Relaxed crystal structures

Al2SiO4F2 (P42/mnm), relaxed in r2SCAN:
{"group": "P4_2/mnm", "cell": {"a": 4.3, "c": 8.423}, "sites": [["Al", "4e", 0, 0, 0.3174], ["Si", "2a", 0, 0, 0], ["F", "4f", 0.3035, 0.3035, 0], ["O", "8j", 0.3059, 0.3059, 0.3482]]}

Al2CrO6 (P42/mnm), relaxed in r2SCAN:
{"group": "P4_2/mnm", "cell": {"a": 4.398, "c": 8.392}, "sites": [["Al", "4e", 0, 0, 0.3337], ["Cr", "2a", 0, 0, 0], ["O", "4f", 0.2989, 0.2989, 0], ["O", "8j", 0.3036, 0.3036, 0.3382]]}

Al2CrO6 (P42/mnm), no spin, relaxed in r2SCAN:
{"group": "P4_2/mnm", "cell": {"a": 4.406, "c": 8.322}, "sites": [["Al", "4e", 0, 0, 0.335], ["Cr", "2a", 0, 0, 0], ["O", "4f", 0.2991, 0.2991, 0], ["O", "8j", 0.3052, 0.3052, 0.3398]]}
